Relaxed surfaces of ZrTiNi2 (Amm2)

Miller indices refer to the conventional cell with roughly a = 4.1 Å, b = 3.1 Å, c = 9.7 Å. A slab's termination, or an adsorbate's site, needn't be the most stable one. Unless it was free, the lattice is the bulk crystal's, which may come from another functional.

A (001) slab with CO added as an adsorbate (CNi16OTi8Zr8), relaxed in RPBE with the first 16 atoms held:
34
Lattice="6.3349 4.0613 0 -6.3349 4.0613 0 0 0 22.6638" pbc="T T F"
Zr -4.751 4.061 6.327
Zr -1.584 4.061 6.327
Zr 1.584 4.061 6.327
Zr 4.751 4.061 6.327
Ni -3.167 2.031 6.914
Ni 0 2.031 6.914
Ni 3.167 2.031 6.914
Ni 0 6.092 6.914
Ni 0 0 8.506
Ni -3.167 4.061 8.506
Ni 0 4.061 8.506
Ni 3.167 4.061 8.506
Ti -1.584 2.031 9.004
Ti 1.584 2.031 9.004
Ti -1.584 6.092 9.004
Ti 1.584 6.092 9.004
Zr -3.171 4.061 11.14
Zr 3.171 4.061 11.14
Zr 0 4.08 11.204
Zr 0 8.104 11.163
Ni -1.592 2.027 11.804
Ni 1.592 2.027 11.804
Ni -1.611 6.093 11.825
Ni 1.611 6.093 11.825
Ni -4.686 4.064 13.432
Ni -1.697 4.062 13.427
Ni 1.697 4.062 13.427
Ni 4.686 4.064 13.432
Ti 0 2.05 13.845
Ti -3.183 6.079 13.796
Ti 3.183 6.079 13.796
Ti 0 5.935 13.95
C 0 0.072 14.606
O 0 7.195 15.473

A (001) slab with CO added as an adsorbate (CNi16OTi8Zr8), relaxed in RPBE with the first 16 atoms held:
34
Lattice="6.3349 4.0613 0 -6.3349 4.0613 0 0 0 22.6638" pbc="T T F"
Ti -3.167 2.031 6.369
Ti 0 2.031 6.369
Ti 3.167 2.031 6.369
Ti 0 6.092 6.369
Ni -4.751 4.061 6.74
Ni -1.584 4.061 6.74
Ni 1.584 4.061 6.74
Ni 4.751 4.061 6.74
Ni -1.584 2.031 8.373
Ni 1.584 2.031 8.373
Ni -1.584 6.092 8.373
Ni 1.584 6.092 8.373
Zr 0 0 9.004
Zr -3.167 4.061 9.004
Zr 0 4.061 9.004
Zr 3.167 4.061 9.004
Ti -1.709 2.032 11.099
Ti 1.723 2.023 11.112
Ti -1.577 6.103 11.236
Ti 1.549 6.092 11.202
Ni -0.03 4.122 11.648
Ni -0.016 8.071 11.614
Ni -3.141 4.058 11.702
Ni 3.157 4.068 11.685
Ni 0.037 2.03 12.796
Ni -2.986 6.089 13.313
Ni -0.009 6.118 13.265
Ni 2.872 6.097 13.267
Zr -4.791 4.241 13.874
Zr -1.568 3.789 14
Zr 1.543 3.901 13.953
Zr 4.778 4.373 13.977
C -0.293 1.915 14.794
O 0.107 3.107 15.409

A (001) slab with CO added as an adsorbate (CNi16OTi8Zr8), relaxed in RPBE with the first 16 atoms held:
34
Lattice="6.3349 4.0613 0 -6.3349 4.0613 0 0 0 22.6638" pbc="T T F"
Zr -4.751 4.061 6.327
Zr -1.584 4.061 6.327
Zr 1.584 4.061 6.327
Zr 4.751 4.061 6.327
Ni -3.167 2.031 6.914
Ni 0 2.031 6.914
Ni 3.167 2.031 6.914
Ni 0 6.092 6.914
Ni 0 0 8.506
Ni -3.167 4.061 8.506
Ni 0 4.061 8.506
Ni 3.167 4.061 8.506
Ti -1.584 2.031 9.004
Ti 1.584 2.031 9.004
Ti -1.584 6.092 9.004
Ti 1.584 6.092 9.004
Zr -6.321 4.061 11.157
Zr -3.165 4.061 11.156
Zr 0.005 4.061 11.159
Zr 3.179 4.061 11.159
Ni -1.575 2.031 11.805
Ni -1.575 6.092 11.805
Ni 1.592 2 11.875
Ni 1.592 6.122 11.875
Ni -1.615 4.061 13.411
Ni 1.594 4.061 13.435
Ni 4.802 4.061 13.411
Ni -4.744 4.061 13.586
Ti -0.037 2.119 13.801
Ti 3.222 2.117 13.801
Ti -0.037 6.004 13.801
Ti 3.222 6.006 13.801
C -4.733 4.061 15.345
O -4.728 4.061 16.522
